Relaxed structures from a DFT study of these cases:
- an O vacancy with added F near the interface of amorphous Al2O3 on β-Ga2O3(-201)
- an O vacancy near the interface of amorphous Al2O3 on β-Ga2O3(-201)

They can include metastable forms and reference structures, such as a clean host or a free molecule. Learned potentials proposed many of the starting structures, and made any amorphous part.

A periodic cell (Al48FGa60O162, charge +1), relaxed in r2SCAN:
271
Lattice="10.5862 0 0 0.3246 10.5813 0 0 0 25.3893" pbc="T T T"
Al 0.456 9.931 0.037
Ga 5.945 8.699 0.134
Ga 3.67 6.649 0.213
Ga 9.874 2.258 0.359
Ga 1.677 4.238 0.392
Ga 7.822 0.152 0.481
O 3.366 4.847 0.794
O 5.442 6.945 0.77
O 7.592 9.07 1.035
O 0.983 2.68 1.065
O 0.398 5.522 1.063
O 4.738 9.954 1.11
O 9.592 0.471 1.185
O 3.861 1.914 1.245
O 6.183 4.024 1.184
O 8.377 6.136 1.166
O 6.636 1.437 1.29
O 2.599 7.69 1.268
O 10.481 8.489 1.306
O 1.84 10.427 1.307
O 8.78 3.389 1.394
Ga 6.442 5.886 2.024
Ga 4.32 3.767 2.091
Ga 2.066 1.609 2.23
Ga 1.033 7.176 2.24
Ga 8.685 8.017 2.195
Ga 3.199 9.271 2.174
Ga 5.051 0.794 2.436
Ga 7.253 2.901 2.514
Ga 9.367 4.944 2.484
Ga 10.842 10.108 2.638
O 4.919 5.319 3.118
O 2.752 3.214 3.161
O 7.108 7.359 3.15
O 3.305 0.385 3.302
O 5.489 2.526 3.348
O 9.888 6.712 3.259
O 7.659 4.637 3.368
O 2.066 6.03 3.423
O 4.281 8.184 3.412
O 1.489 8.828 3.405
O 9.25 9.447 3.447
O 0.624 1.08 3.48
O 6.453 10.249 3.504
O 8.326 1.758 3.597
O 10.515 3.921 3.557
Ga 3.772 6.499 3.967
Ga 5.978 8.532 4.021
Ga 1.649 4.359 4.071
Ga 7.788 0.096 4.163
Ga 10.007 2.26 4.158
Ga 9.76 6.877 5.137
Ga 3.196 0.518 5.162
Ga 5.38 2.643 5.209
Ga 7.566 4.763 5.223
Ga 1.388 8.949 5.252
O 4.901 0.949 5.718
O 9.274 5.199 5.726
O 0.858 7.272 5.738
O 3.075 9.425 5.748
O 7.082 3.072 5.752
O 4.226 3.843 5.94
O 1.495 4.485 5.934
O 6.412 5.961 5.941
O 3.669 6.603 5.868
O 8.612 8.053 5.942
O 5.866 8.705 5.899
O 7.692 0.254 6
O 2.064 1.715 5.962
O 9.876 2.386 6.001
O 10.797 10.164 5.973
Ga 4.858 5.38 6.945
Ga 4.106 8.348 6.945
Ga 0.51 1.13 6.986
Ga 8.114 2.022 7.02
Ga 2.684 3.25 6.974
Ga 10.298 4.139 6.991
Ga 1.906 6.229 6.96
Ga 7.06 7.485 6.957
Ga 9.241 9.583 6.986
Ga 6.262 10.477 6.979
O 9.328 0.769 8.004
O 6.555 1.439 8.007
O 0.928 2.897 7.994
O 8.74 3.567 8.016
O 3.115 5.019 7.985
O 0.359 5.654 8.007
O 5.288 7.119 7.972
O 2.536 7.774 7.956
O 7.469 9.221 7.988
O 4.724 9.885 7.982
O 1.55 0.059 8.213
O 3.733 2.188 8.203
O 5.902 4.317 8.208
O 8.094 6.419 8.212
O 10.28 8.517 8.216
Ga 3.248 0.504 8.756
Ga 5.413 2.643 8.787
Ga 7.586 4.757 8.803
Ga 9.787 6.843 8.792
Ga 1.392 8.956 8.769
Ga 5.193 7.244 9.837
Ga 7.367 9.351 9.849
Ga 9.217 0.898 9.861
Ga 0.808 3.037 9.852
Ga 2.999 5.146 9.854
O 0.326 1.351 10.409
O 2.509 3.463 10.404
O 4.691 5.58 10.433
O 6.881 7.675 10.426
O 9.056 9.796 10.415
O 3.139 0.636 10.618
O 8.06 2.104 10.626
O 10.236 4.23 10.631
O 4.025 8.432 10.605
O 1.273 9.083 10.63
O 6.208 10.566 10.599
O 5.315 2.768 10.65
O 7.491 4.885 10.672
O 1.842 6.333 10.652
O 9.682 6.978 10.66
Ga 1.373 0.274 11.625
Ga 6.505 1.518 11.631
Ga 8.688 3.645 11.649
Ga 2.474 7.865 11.644
Ga 4.66 9.979 11.601
Ga 3.552 2.406 11.656
Ga 5.719 4.52 11.7
Ga 0.279 5.758 11.677
Ga 7.914 6.618 11.708
Ga 10.105 8.725 11.66
O 2.006 1.804 12.639
O 10.722 10.278 12.618
O 4.759 1.167 12.702
O 6.955 3.286 12.73
O 4.148 3.952 12.661
O 6.348 6.055 12.708
O 8.551 8.16 12.667
O 2.906 9.602 12.651
O 7.539 0.448 12.841
O 9.725 2.579 12.846
O 9.139 5.397 12.78
O 0.706 7.525 12.781
O 5.699 8.918 12.821
O 1.316 4.682 12.852
O 3.475 6.842 12.939
Ga 9.244 0.891 13.35
Ga 0.839 3.002 13.378
Ga 5.175 7.273 13.425
Ga 7.387 9.346 13.39
Ga 2.988 5.144 13.451
Al 2.829 9.717 14.415
Al 4.7 1.208 14.497
Al 6.914 3.36 14.518
Al 9.17 5.47 14.6
Al 0.596 7.628 14.593
O 4.486 10.152 14.95
O 6.327 1.746 15.013
O 1.287 0.223 15.066
O 8.559 3.852 15.121
O 0.215 5.961 15.133
O 9.099 0.976 15.193
O 0.77 2.92 15.215
O 5.681 4.502 15.181
O 2.203 8.227 15.152
O 7.3 9.48 15.242
O 3.554 2.324 15.307
O 2.896 5.046 15.264
O 8.045 6.661 15.31
O 5.37 7.37 15.273
O 10.033 8.745 15.402
Al 6.443 6.05 15.845
Al 1.898 1.671 15.911
Al 7.364 0.642 16.072
Al 4.083 3.894 16.08
Al 5.607 9.021 16.144
Al 9.695 2.712 16.233
Al 10.557 10.339 16.186
Al 8.497 8.304 16.407
Al 1.384 5.156 16.457
Al 2.385 8.325 16.949
O 5.739 0.102 17.107
O 0.154 1.359 17.087
O 8 2.192 17.154
O 10.515 4.149 17.237
O 8.777 10.177 17.226
O 2.704 0.85 17.319
O 1.535 6.797 17.347
O 6.793 8.084 17.339
O 4.034 8.972 17.254
O 2.716 4.229 17.449
O 6.867 5.285 17.359
O 1.105 9.48 17.485
O 5.12 3.494 17.665
O 9.326 7.214 17.696
Al 4.161 0.087 17.892
Al 6.972 3.44 18.068
Al 1.199 0.556 18.291
Al 8.127 6.032 18.316
Al 7.763 0.59 18.716
Al 3.88 4.173 18.74
Al 0.353 7.445 18.659
O 8.378 4.345 18.946
Al 10.117 4.188 18.952
F 1.792 2.105 19.059
Al 6.61 8.331 19.099
O 6.603 1.958 19.205
O 4.277 5.636 19.63
O 10.661 5.822 19.555
O 4.294 0.497 19.657
O 7.466 6.875 19.717
O 2.064 7.899 19.664
O 4.907 8.408 19.714
O 7.523 9.704 19.688
O 9.068 0.78 19.898
O 10.256 8.637 19.918
O 0.89 0.068 19.957
O 3.619 3.12 20.147
Al 3.614 7.208 20.098
O 10.676 3.116 20.196
Al 5.195 2.119 20.323
Al 1.869 3.03 20.644
Al 4.381 9.758 20.802
Al 8.965 9.677 20.905
Al 10.396 1.384 20.982
O 5.892 3.756 21.032
Al 1.172 9.029 20.952
Al 5.043 5.333 21.345
Al 0.329 5.78 21.295
Al 7.98 6.524 21.378
O 1.706 4.663 21.603
O 4.074 6.894 21.789
O 2.862 9.465 21.761
O 1.508 1.801 21.867
O 9.218 5.272 21.856
O 8.625 8.082 21.914
O 10.503 10.258 21.948
O 5.356 1.514 22.005
O 0.851 7.338 21.993
O 6.406 6.287 22.07
O 5.493 9.355 22.1
O 7.755 0.006 22.338
O 9.395 2.204 22.321
Al 6.099 0.103 22.782
Al 5.609 3.171 22.82
O 4.323 4.458 22.791
Al 5.46 7.668 22.828
Al 8.86 3.782 22.927
Al 2.648 4.74 23.119
Al 9.195 0.643 23.288
Al 1.704 1.709 23.617
O 7.185 3.733 23.559
Al 3.085 9.413 23.565
Al 0.959 7.353 23.739
Al 8.614 8.29 23.695
O 6.901 7.988 23.983
O 3.03 0.541 24.077
O 2.05 3.386 24.093
O 2.164 6.103 24.181
O 9.842 7.035 24.235
O 4.243 8.157 24.185
O 1.502 8.944 24.246
O 0.219 1.025 24.348
O 5.267 2.42 24.44
O 9.766 4.154 24.414
O 9.39 9.72 24.423
O 6.148 10.501 24.522
O 8.233 1.651 24.709
Al 4.449 0.979 25.16
Al 6.816 2.88 25.201
Al 9.574 5.659 25.31

A periodic cell (Al48FGa60O162, charge -1), relaxed in r2SCAN:
271
Lattice="10.5862 0 0 0.3246 10.5813 0 0 0 25.3893" pbc="T T T"
Al 0.485 9.956 0.05
Ga 5.947 8.713 0.09
Ga 3.654 6.697 0.185
Ga 9.872 2.275 0.361
Ga 1.672 4.266 0.449
Ga 7.848 0.154 0.473
O 3.357 4.891 0.847
O 5.433 6.966 0.755
O 7.577 9.089 1.048
O 0.967 2.709 1.125
O 0.373 5.547 1.082
O 4.741 9.959 1.135
O 9.595 0.5 1.231
O 6.183 4.043 1.212
O 8.37 6.151 1.162
O 6.648 1.446 1.313
O 3.854 1.924 1.266
O 2.606 7.705 1.303
O 10.489 8.507 1.336
O 1.846 10.449 1.338
O 8.77 3.393 1.409
Ga 6.428 5.908 2.006
Ga 4.323 3.785 2.095
Ga 2.069 1.619 2.247
Ga 1.03 7.193 2.246
Ga 8.679 8.03 2.175
Ga 3.21 9.287 2.171
Ga 5.059 0.796 2.425
Ga 7.252 2.912 2.528
Ga 9.365 4.956 2.461
Ga 10.838 10.119 2.652
O 4.928 5.331 3.141
O 2.759 3.224 3.189
O 7.107 7.364 3.154
O 3.31 0.397 3.318
O 9.878 6.721 3.264
O 5.488 2.533 3.358
O 7.669 4.644 3.378
O 2.053 6.044 3.443
O 4.275 8.201 3.436
O 1.485 8.841 3.424
O 0.631 1.084 3.516
O 9.247 9.447 3.467
O 6.445 10.264 3.53
O 8.319 1.773 3.625
O 10.503 3.941 3.572
Ga 3.768 6.509 3.957
Ga 5.981 8.539 4.014
Ga 1.642 4.368 4.072
Ga 7.788 0.104 4.163
Ga 10.006 2.274 4.155
Ga 9.747 6.887 5.127
Ga 3.191 0.526 5.165
Ga 5.372 2.649 5.209
Ga 7.562 4.771 5.219
Ga 1.379 8.959 5.258
O 4.891 0.961 5.736
O 9.264 5.215 5.742
O 0.84 7.284 5.748
O 7.07 3.085 5.764
O 3.063 9.438 5.766
O 4.217 3.846 5.943
O 1.485 4.49 5.938
O 6.404 5.966 5.943
O 3.659 6.61 5.867
O 5.861 8.711 5.902
O 7.686 0.261 6.005
O 2.06 1.72 5.973
O 9.871 2.394 6.004
O 8.604 8.059 5.951
O 10.789 10.172 5.988
Ga 4.85 5.384 6.939
Ga 4.099 8.351 6.941
Ga 0.502 1.139 6.991
Ga 8.107 2.026 7.017
Ga 2.677 3.255 6.977
Ga 10.29 4.144 6.991
Ga 1.897 6.235 6.95
Ga 7.049 7.49 6.956
Ga 9.23 9.592 6.989
Ga 6.256 10.481 6.979
O 9.319 0.777 8.011
O 6.551 1.441 8.01
O 0.919 2.902 7.997
O 8.732 3.569 8.012
O 3.104 5.023 7.975
O 0.352 5.661 8.007
O 5.276 7.122 7.969
O 2.527 7.777 7.956
O 7.461 9.226 7.993
O 4.72 9.887 7.982
O 1.546 0.065 8.213
O 3.727 2.189 8.204
O 5.891 4.316 8.201
O 8.079 6.419 8.204
O 10.272 8.525 8.214
Ga 3.244 0.504 8.759
Ga 5.408 2.642 8.788
Ga 7.576 4.755 8.798
Ga 9.771 6.849 8.775
Ga 1.384 8.962 8.765
Ga 2.978 5.152 9.837
Ga 5.17 7.252 9.835
Ga 9.204 0.904 9.871
Ga 0.79 3.039 9.858
Ga 7.351 9.359 9.857
O 0.318 1.348 10.406
O 2.498 3.466 10.385
O 4.671 5.581 10.411
O 6.864 7.675 10.409
O 9.046 9.797 10.412
O 3.134 0.64 10.616
O 8.04 2.103 10.63
O 5.306 2.765 10.648
O 10.189 4.234 10.588
O 1.824 6.343 10.634
O 9.646 6.991 10.637
O 4.008 8.459 10.572
O 1.258 9.096 10.621
O 6.198 10.579 10.594
O 7.466 4.873 10.656
Ga 1.366 0.275 11.639
Ga 3.544 2.4 11.644
Ga 0.229 5.769 11.636
Ga 2.456 7.894 11.622
Ga 4.656 9.982 11.612
Ga 6.5 1.511 11.658
Ga 8.668 3.644 11.659
Ga 5.708 4.511 11.681
Ga 7.883 6.624 11.7
Ga 10.075 8.732 11.668
O 1.996 1.812 12.613
O 4.124 3.963 12.633
O 10.72 10.271 12.626
O 4.755 1.16 12.697
O 6.928 3.28 12.74
O 9.1 5.396 12.743
O 6.326 6.04 12.67
O 0.664 7.513 12.739
O 8.522 8.161 12.674
O 2.905 9.608 12.658
O 7.549 0.426 12.846
O 9.722 2.557 12.824
O 1.258 4.653 12.756
O 5.709 8.913 12.798
O 3.489 6.867 12.856
Ga 2.916 5.192 13.283
Ga 9.245 0.878 13.385
Ga 0.83 2.99 13.38
Ga 5.185 7.268 13.422
Ga 7.372 9.342 13.463
Al 4.705 1.173 14.501
Al 6.909 3.34 14.549
Al 2.848 9.672 14.451
Al 9.127 5.458 14.573
Al 0.533 7.621 14.56
O 6.335 1.717 14.989
O 4.499 10.131 14.959
O 1.379 0.221 15.122
O 8.564 3.844 15.056
O 2.774 5.076 15.078
O 10.755 5.942 15.06
O 2.139 8.168 15.06
O 9.18 0.951 15.219
O 3.551 2.322 15.241
O 0.785 2.906 15.204
O 5.636 4.47 15.236
O 5.433 7.343 15.215
O 8.028 6.614 15.345
O 7.306 9.496 15.297
O 10.016 8.739 15.421
Al 3.954 3.969 15.821
Al 6.422 6.061 15.932
Al 1.891 1.683 16.017
Al 7.37 0.646 16.13
Al 9.737 2.657 16.226
Al 10.635 10.318 16.246
Al 5.492 9.03 16.262
Al 1.352 5.142 16.374
Al 8.49 8.275 16.44
Al 2.392 8.139 16.874
O 8.041 2.253 17.002
O 5.724 0.205 17.131
O 0.307 1.307 17.138
O 4.025 8.511 17.067
O 10.585 4.113 17.197
O 2.908 4.286 17.271
O 1.452 6.697 17.306
O 6.792 8.036 17.333
O 8.804 10.177 17.266
O 6.806 5.167 17.416
O 1.213 9.403 17.414
O 2.837 1.224 17.502
O 9.308 7.145 17.705
O 5.133 3.012 17.953
Al 4.554 1.192 18.055
Al 7.088 3.332 18.097
Al 1.533 0.249 18.338
Al 8.139 5.94 18.321
Al 3.857 4.088 18.729
Al 0.367 7.362 18.712
Al 7.897 0.387 18.841
Al 10.216 4.122 18.92
O 8.476 4.272 18.907
Al 6.61 8.221 19.109
F 3.306 9.929 19.06
O 6.984 1.903 19.247
O 4.309 5.572 19.596
O 10.686 5.727 19.588
O 7.441 6.739 19.715
O 2.039 7.752 19.654
O 7.56 9.543 19.718
O 4.695 0.796 19.826
O 4.983 8.326 19.757
O 10.303 8.556 19.901
O 0.985 0.222 19.954
O 0.275 2.904 19.968
O 3.208 3.135 19.984
Al 3.636 7.179 20.039
O 9.058 0.583 20.067
Al 5.757 2.064 20.482
Al 4.325 9.852 20.558
Al 1.22 9.107 20.837
Al 10.46 1.264 20.917
Al 1.771 3.144 20.869
Al 9.074 9.507 20.888
O 5.874 3.753 21.035
Al 4.993 5.312 21.326
Al 0.265 5.867 21.34
Al 7.934 6.435 21.392
O 2.874 9.478 21.696
O 1.549 4.697 21.777
O 4.02 6.847 21.763
O 9.188 5.2 21.857
O 8.67 7.934 21.878
O 1.48 1.853 21.987
O 0.869 7.36 22.029
O 5.39 9.43 22.04
O 10.591 10.185 21.997
O 6.349 6.271 22.081
O 5.768 1.557 22.161
O 9.389 2.163 22.299
O 8.15 10.281 22.491
Al 5.403 7.712 22.738
O 4.27 4.424 22.774
Al 6.476 10.563 22.817
Al 5.628 3.216 22.893
Al 8.878 3.729 22.949
Al 2.625 4.793 23.186
Al 9.267 0.601 23.256
Al 3.1 9.454 23.47
O 7.201 3.782 23.615
Al 8.589 8.428 23.577
Al 1.716 1.749 23.688
Al 0.954 7.421 23.75
O 6.871 8.077 23.911
O 3.046 0.57 24.082
O 2.072 3.425 24.183
O 2.173 6.164 24.246
O 9.831 7.1 24.239
O 4.234 8.183 24.155
O 1.549 8.989 24.274
O 0.233 1.056 24.406
O 9.775 4.163 24.44
O 5.245 2.49 24.508
O 9.446 9.737 24.495
O 6.143 10.526 24.557
O 8.235 1.665 24.721
Al 4.451 1.014 25.154
Al 6.831 2.89 25.225
Al 9.568 5.71 25.277

A periodic cell (Al48FGa60O162, charge -1), relaxed in r2SCAN:
271
Lattice="10.5862 0 0 0.3246 10.5813 0 0 0 25.3893" pbc="T T T"
Al 0.431 9.957 0.028
Ga 5.919 8.719 0.122
Ga 3.637 6.69 0.198
Ga 7.801 0.16 0.437
Ga 9.855 2.265 0.351
Ga 1.644 4.27 0.429
O 3.333 4.886 0.841
O 5.41 6.967 0.786
O 0.947 2.708 1.109
O 0.35 5.545 1.09
O 7.556 9.098 1.054
O 4.729 9.957 1.142
O 9.564 0.49 1.203
O 6.163 4.055 1.232
O 8.347 6.149 1.172
O 6.635 1.45 1.311
O 3.839 1.926 1.266
O 2.578 7.703 1.301
O 10.456 8.507 1.324
O 1.818 10.447 1.326
O 8.732 3.395 1.377
Ga 6.407 5.908 2.023
Ga 4.303 3.787 2.095
Ga 2.05 1.618 2.236
Ga 1.006 7.194 2.245
Ga 8.658 8.037 2.181
Ga 3.185 9.287 2.171
Ga 5.042 0.795 2.425
Ga 7.233 2.911 2.536
Ga 9.346 4.957 2.465
Ga 10.819 10.12 2.635
O 2.739 3.221 3.183
O 4.907 5.326 3.153
O 7.092 7.365 3.162
O 3.291 0.395 3.313
O 9.864 6.723 3.266
O 5.474 2.527 3.362
O 7.661 4.638 3.386
O 2.036 6.045 3.443
O 4.256 8.2 3.437
O 1.465 8.841 3.416
O 0.611 1.084 3.5
O 9.235 9.451 3.463
O 6.429 10.265 3.531
O 8.31 1.773 3.618
O 10.488 3.936 3.562
Ga 3.75 6.509 3.964
Ga 5.961 8.54 4.017
Ga 1.627 4.368 4.068
Ga 7.774 0.104 4.159
Ga 9.995 2.271 4.157
Ga 9.747 6.883 5.132
Ga 3.185 0.522 5.162
Ga 5.368 2.645 5.214
Ga 7.561 4.766 5.228
Ga 1.374 8.956 5.253
O 4.885 0.956 5.736
O 9.265 5.21 5.742
O 0.842 7.28 5.749
O 7.068 3.079 5.765
O 3.059 9.433 5.762
O 4.216 3.845 5.946
O 1.483 4.487 5.936
O 6.404 5.963 5.946
O 3.655 6.607 5.872
O 8.602 8.056 5.948
O 5.856 8.708 5.902
O 7.683 0.258 6.002
O 2.056 1.718 5.968
O 9.869 2.392 6.003
O 10.787 10.169 5.982
Ga 4.849 5.382 6.944
Ga 4.098 8.349 6.943
Ga 0.502 1.133 6.987
Ga 8.107 2.022 7.019
Ga 2.677 3.253 6.976
Ga 10.293 4.141 6.992
Ga 1.899 6.232 6.957
Ga 7.051 7.487 6.957
Ga 9.231 9.586 6.986
Ga 6.255 10.477 6.978
O 9.321 0.772 8.005
O 6.55 1.437 8.008
O 0.923 2.897 7.994
O 8.737 3.566 8.014
O 3.107 5.02 7.984
O 0.355 5.654 8.007
O 5.281 7.12 7.971
O 2.53 7.774 7.957
O 7.463 9.223 7.988
O 4.72 9.882 7.983
O 1.548 0.058 8.207
O 3.729 2.186 8.198
O 5.898 4.315 8.199
O 8.088 6.416 8.204
O 10.275 8.518 8.211
Ga 3.244 0.502 8.755
Ga 5.409 2.642 8.785
Ga 7.581 4.754 8.798
Ga 9.781 6.843 8.784
Ga 1.386 8.956 8.767
Ga 5.191 7.244 9.838
Ga 9.215 0.899 9.865
Ga 0.811 3.031 9.855
Ga 2.998 5.147 9.855
Ga 7.365 9.353 9.852
O 0.332 1.339 10.392
O 2.516 3.458 10.386
O 4.696 5.574 10.413
O 6.886 7.669 10.406
O 9.059 9.791 10.401
O 3.142 0.631 10.61
O 8.055 2.104 10.614
O 5.318 2.768 10.642
O 10.238 4.226 10.622
O 1.839 6.338 10.637
O 9.678 6.974 10.646
O 4.025 8.434 10.595
O 1.272 9.08 10.621
O 6.21 10.569 10.594
O 7.496 4.873 10.658
Ga 1.375 0.268 11.625
Ga 6.511 1.518 11.643
Ga 2.475 7.864 11.645
Ga 4.663 9.98 11.607
Ga 3.556 2.407 11.653
Ga 8.691 3.638 11.653
Ga 5.724 4.51 11.692
Ga 0.282 5.755 11.675
Ga 7.922 6.612 11.695
Ga 10.103 8.723 11.653
O 2.004 1.805 12.609
O 4.149 3.958 12.641
O 2.907 9.597 12.642
O 10.725 10.269 12.609
O 4.766 1.169 12.682
O 6.954 3.271 12.726
O 6.357 6.045 12.663
O 8.549 8.159 12.651
O 7.561 0.436 12.83
O 9.741 2.55 12.811
O 1.336 4.67 12.828
O 9.146 5.385 12.757
O 0.691 7.515 12.755
O 5.714 8.903 12.796
O 3.491 6.826 12.907
Ga 9.261 0.877 13.378
Ga 0.843 2.998 13.368
Ga 5.194 7.251 13.404
Ga 7.392 9.343 13.4
Ga 2.996 5.141 13.465
Al 2.832 9.715 14.421
Al 4.686 1.224 14.489
Al 6.922 3.345 14.533
Al 9.18 5.445 14.59
Al 0.561 7.625 14.575
O 4.495 10.164 14.901
O 6.325 1.722 15.005
O 1.319 0.236 15.07
O 8.579 3.828 15.064
O 0.224 5.946 15.088
O 2.176 8.196 15.077
O 9.132 0.958 15.209
O 3.543 2.363 15.23
O 0.752 2.937 15.19
O 5.712 4.511 15.175
O 5.428 7.331 15.221
O 7.305 9.479 15.24
O 2.919 5.07 15.273
O 8.081 6.653 15.284
O 10.037 8.751 15.422
Al 6.502 6.046 15.883
Al 1.847 1.712 15.951
Al 7.365 0.638 16.105
Al 4.089 3.886 16.078
Al 5.645 8.969 16.102
Al 9.697 2.671 16.239
Al 10.596 10.346 16.254
Al 1.376 5.115 16.44
Al 8.526 8.273 16.443
Al 2.378 8.202 16.871
O 4.026 8.831 17.017
O 5.664 0.019 17.126
O 0.239 1.337 17.124
O 7.994 2.214 17.068
O 10.492 4.149 17.179
O 8.749 10.174 17.25
O 2.745 1.087 17.329
O 7.004 5.218 17.348
O 1.525 6.726 17.333
O 6.798 7.997 17.296
O 2.652 4.121 17.421
O 1.183 9.419 17.43
O 5.115 3.556 17.625
O 9.359 7.168 17.698
Al 4.325 10.499 17.732
Al 7.002 3.416 18.046
Al 1.48 0.277 18.381
Al 8.258 5.92 18.354
Al 3.817 4.05 18.718
Al 0.364 7.406 18.722
Al 7.708 0.527 18.812
Al 10.226 4.087 18.913
O 8.479 4.227 18.971
Al 6.615 8.203 19.082
O 6.62 2.007 19.169
O 3.374 10.172 19.154
O 10.674 5.726 19.558
O 4.127 5.501 19.691
O 7.486 6.751 19.702
O 2.008 7.802 19.675
O 4.951 8.239 19.726
O 7.505 9.579 19.667
O 0.441 2.899 19.906
O 10.241 8.58 19.916
O 0.85 0.223 19.958
O 8.923 0.73 20.009
O 3.553 2.866 20.036
F 4.953 0.495 20.136
Al 3.56 7.138 20.093
Al 5.397 2.222 20.448
Al 4.221 9.714 20.636
Al 1.95 3.027 20.829
Al 10.377 1.316 20.881
Al 1.136 9.15 20.85
Al 8.98 9.597 20.857
O 5.892 3.838 21.088
Al 0.304 5.795 21.305
Al 4.991 5.352 21.376
Al 7.949 6.484 21.392
O 1.664 4.642 21.664
O 4.008 6.875 21.803
O 2.776 9.44 21.759
O 9.204 5.229 21.852
O 8.598 8.02 21.905
O 1.546 1.813 21.972
O 0.827 7.292 22.027
O 10.487 10.237 21.962
O 6.355 6.323 22.078
O 5.319 9.402 22.099
O 5.512 1.645 22.152
O 9.415 2.224 22.275
O 8.046 10.455 22.401
Al 6.049 0.079 22.762
O 4.271 4.474 22.828
Al 5.398 7.715 22.796
Al 5.624 3.264 22.919
Al 8.871 3.769 22.943
Al 9.184 0.641 23.224
Al 2.607 4.782 23.178
Al 3.062 9.434 23.52
O 7.206 3.814 23.634
Al 8.552 8.373 23.629
Al 1.698 1.73 23.685
Al 0.91 7.392 23.742
O 6.841 8.052 23.968
O 3.023 0.556 24.113
O 2.041 3.415 24.163
O 2.116 6.133 24.243
O 4.193 8.16 24.201
O 9.788 7.093 24.254
O 1.487 8.969 24.272
O 0.2 1.048 24.381
O 9.779 4.178 24.43
O 9.371 9.751 24.448
O 5.257 2.523 24.537
O 6.123 10.545 24.533
O 8.221 1.68 24.697
Al 4.448 1.04 25.148
Al 6.843 2.92 25.247
Al 9.543 5.7 25.294
